Relaxed surfaces of CdSiAsP (I212121)

Miller indices refer to the conventional cell with roughly a = 5.8 Å, b = 5.8 Å, c = 10.7 Å. A slab's termination, or an adsorbate's site, needn't be the most stable one. Unless it was free, the lattice is the bulk crystal's, which may come from another functional.

A (110) slab (6 As, 6 Cd, 6 P and 6 Si atoms), relaxed in r2SCAN+rVV10 with the first 8 atoms held:
24
Lattice="6.7199 0 0 -1.7355 6.4919 0 0 0 24.9607" pbc="T T F"
As 5.128 2.303 11.282
Cd 0.871 3.183 11.436
Si 3.331 6.454 11.436
As 1.086 5.79 11.59
P 4.457 5.805 13.286
Cd 4.079 3.264 13.482
Si -0.116 6.485 13.482
P 1.722 2.243 13.679
As 0.851 5.652 6.791
As 5.235 2.807 7.331
Cd 4.783 0.204 7.739
Si 0.638 3.685 7.844
P 1.991 2.54 9.182
Cd -0.043 6.43 9.242
Si 4.141 3.278 9.361
P 4.282 5.523 9.628
As 0.867 5.511 15.362
Si 0.801 3.171 15.542
Cd 3.357 6.285 15.597
As 5.28 2.434 15.727
Si 3.87 3.625 17.127
Cd 1.258 0.179 17.294
P 1.833 2.727 17.481
P 4.077 5.555 18.028

A (102) slab (12 As, 12 Cd, 12 P and 12 Si atoms), relaxed in r2SCAN+rVV10:
48
Lattice="5.8269 0 0 0 15.6774 0 0 0 24.4453" pbc="T T F"
As 2.883 3.168 6.788
P 2.513 14.497 7.126
P 3.246 6.731 7.176
As 2.79 10.393 7.352
Cd 3.886 0.873 7.639
Si 4.042 4.763 7.836
Cd 4.123 12.678 7.784
Si 4.085 8.601 7.984
Cd 1.505 6.511 9.115
Si 1.597 14.417 9.117
Cd 1.669 2.706 9.173
As 0.134 8.718 9.242
As 0.096 0.585 9.335
Si 1.532 10.63 9.335
P 0.337 12.518 9.285
P 5.658 4.596 9.357
As 2.969 14.503 11.066
Si 4.492 0.615 11.234
P 3.29 2.549 11.211
Cd 4.463 12.344 11.221
Si 4.476 4.475 11.284
As 2.993 6.301 11.307
P 2.721 10.428 11.258
Cd 4.42 8.503 11.416
Cd 1.506 2.369 13.029
As 0.079 4.572 13.138
P 5.634 0.445 13.187
Si 1.563 6.397 13.162
P 0.377 8.324 13.234
Si 1.579 10.258 13.211
Cd 1.55 14.207 13.224
As 0.055 12.047 13.379
Si 4.446 0.243 15.111
P 2.745 6.277 15.088
As 3.009 10.288 15.111
As 3.047 2.155 15.203
P 3.251 14.032 15.16
Cd 4.418 4.362 15.33
Cd 4.583 8.166 15.273
Si 4.51 12.133 15.328
Si 1.172 2.272 16.461
Si 1.129 6.11 16.609
Cd 1.209 13.872 16.662
Cd 0.973 9.999 16.806
As 5.704 0.479 17.093
P 0.333 4.141 17.269
P 5.426 12.054 17.319
As 5.797 7.705 17.657

A (012) slab (12 As, 12 Cd, 12 P and 12 Si atoms), relaxed in r2SCAN+rVV10:
48
Lattice="5.7477 0 0 0 15.7939 0 0 0 24.5899" pbc="T T F"
P 1.463 13.428 6.945
As 0.973 1.821 7.071
As 1.713 9.736 7.069
P 1.373 6.132 7.531
Cd 2.501 3.797 7.739
Cd 2.546 15.637 7.725
Si 2.487 11.796 7.839
Si 2.636 7.848 8.058
Cd 0.12 13.921 9.144
Si 0.15 1.955 9.228
As 4.589 3.943 9.304
Si 0.049 5.936 9.335
P 4.445 7.771 9.266
Cd 0.139 9.867 9.26
As 4.2 11.865 9.403
P 4.41 0.231 9.47
P 1.504 1.951 11.084
Si 2.978 0.24 11.241
As 1.294 6.064 11.329
As 1.749 14.012 11.261
Cd 2.999 4.045 11.397
Cd 2.915 8.125 11.368
P 1.53 10.287 11.42
Si 2.989 12.016 11.414
Cd 0.125 2.404 13.193
Si 0.115 10.227 13.176
P 4.404 11.956 13.17
Cd 0.041 14.118 13.222
As 4.168 0.385 13.261
Si 0.104 6.21 13.349
As 4.623 8.231 13.329
P 4.377 4.499 13.506
P 1.536 6.218 15.12
As 1.326 10.378 15.187
Si 2.923 0.513 15.255
As 1.715 2.507 15.286
Cd 3.013 12.376 15.33
P 1.571 14.472 15.324
Si 3.024 4.494 15.361
Cd 2.993 8.322 15.446
Si 5.509 14.395 16.532
Si 5.361 10.447 16.75
Cd 5.375 2.652 16.851
Cd 5.419 6.606 16.865
P 4.247 0.317 17.059
As 3.847 4.628 17.519
As 4.587 12.507 17.521
P 4.337 8.815 17.645

A (013) slab (16 As, 16 Cd, 16 P and 16 Si atoms), relaxed in r2SCAN+rVV10:
64
Lattice="5.7477 0 0 0 20.4746 0 0 0 26.515" pbc="T T F"
As 2.289 19.758 7.569
P 4.13 5.304 7.873
P 1.485 15.903 8.095
As 1.091 11.409 8.309
Si 5.052 7.303 8.353
Cd 5.187 3.125 8.524
Si 2.785 17.658 8.469
Cd 2.541 13.553 8.617
As 3.913 0.751 8.774
P 1.411 7.263 9.051
Cd 2.79 9.542 9.066
Cd 0.244 19.736 9.296
Si 2.712 5.463 9.589
P 4.587 17.65 9.667
Si 0.157 15.853 9.924
As 1.57 3.432 10.079
As 4.679 13.87 10.124
Si 0.223 11.886 10.418
Si 2.871 1.533 10.757
P 4.436 10.262 10.947
Cd 5.702 8.04 11.121
P 1.475 20.399 11.408
As 4.011 5.989 11.516
Cd 2.956 18.297 11.616
As 1.348 16.267 11.906
Cd 0.003 4.095 12.09
Cd 3.117 14.313 12.211
P 1.55 12.239 12.251
P 4.307 1.989 12.453
Si 3.003 10.576 12.662
Si 5.734 0.321 13.041
As 1.743 8.574 12.978
Si 2.86 6.565 13.474
As 4.617 18.788 13.537
Si 0.129 16.786 13.853
P 1.433 4.898 14.062
Cd 0.243 13.048 14.304
P 4.424 15.122 14.264
Cd 2.877 2.792 14.425
As 4.222 11.094 14.609
Cd 0.082 9.064 14.899
As 1.137 0.898 14.999
P 4.349 6.963 15.107
Cd 2.828 19.321 15.395
P 1.562 17.099 15.568
Si 5.745 5.353 15.758
Si 3.097 15.475 16.097
As 4.444 3.454 16.436
As 1.805 13.492 16.391
Si 3.031 11.508 16.591
P 1.713 9.712 16.848
Si 5.586 1.423 16.926
Cd 3.118 7.626 17.219
Cd 5.664 17.82 17.449
P 4.284 20.098 17.464
As 1.04 6.136 17.741
Cd 5.415 13.808 17.898
Cd 2.313 3.761 17.991
Si 5.659 9.703 18.046
As 3.964 15.953 18.206
Si 2.178 20.059 18.162
P 4.358 11.458 18.42
P 1.256 1.583 18.642
As 5.163 7.604 18.946

A (011) slab (12 As, 12 Cd, 12 P and 12 Si atoms), relaxed in r2SCAN+rVV10 with the first 22 atoms held:
48
Lattice="5.7477 0 0 0 12.1487 0 0 0 30.3172" pbc="T T F"
Cd 2.874 3.191 12.303
Cd 0 9.265 12.303
As 1.22 5.133 12.901
As 4.094 11.208 12.901
Cd 0 1.001 13.5
Cd 2.874 7.075 13.5
P 4.311 2.929 14.425
P 1.437 9.003 14.425
Si 0 4.624 14.84
Si 2.874 10.699 14.84
As 1.654 0.456 15.458
As 4.527 6.531 15.458
Si 2.874 2.363 16.076
Si 0 8.437 16.076
P 1.437 4.058 16.49
P 4.311 10.132 16.49
Cd 2.874 5.986 17.416
Cd 0 12.06 17.416
As 4.094 1.854 18.014
As 1.22 7.928 18.014
Cd 0 3.796 18.613
Cd 2.874 9.87 18.613
As 3.675 8.448 7.526
Cd 5.637 6.982 8.004
Cd 5.248 10.205 8.714
Cd 2.478 2.397 8.774
P 4.257 0.379 9.221
P 1.617 5.976 9.402
Si 2.874 7.878 9.682
Si 0.145 1.9 9.771
As 4.491 3.75 10.197
As 1.636 9.855 10.275
Si 5.725 5.651 10.957
Si 2.898 11.767 10.951
P 4.302 7.365 11.385
P 1.434 1.229 11.496
P 1.388 11.859 19.407
P 4.356 5.723 19.522
Si 2.816 1.356 19.948
Si 0.002 7.462 19.979
As 4.659 9.396 20.625
Si 2.553 5.235 20.665
As 1.531 3.193 20.815
Si 0.151 11.356 21.203
P 1.31 6.777 21.676
P 3.938 0.531 21.791
Cd 2.47 9.026 22.006
As 2.032 11.493 22.823
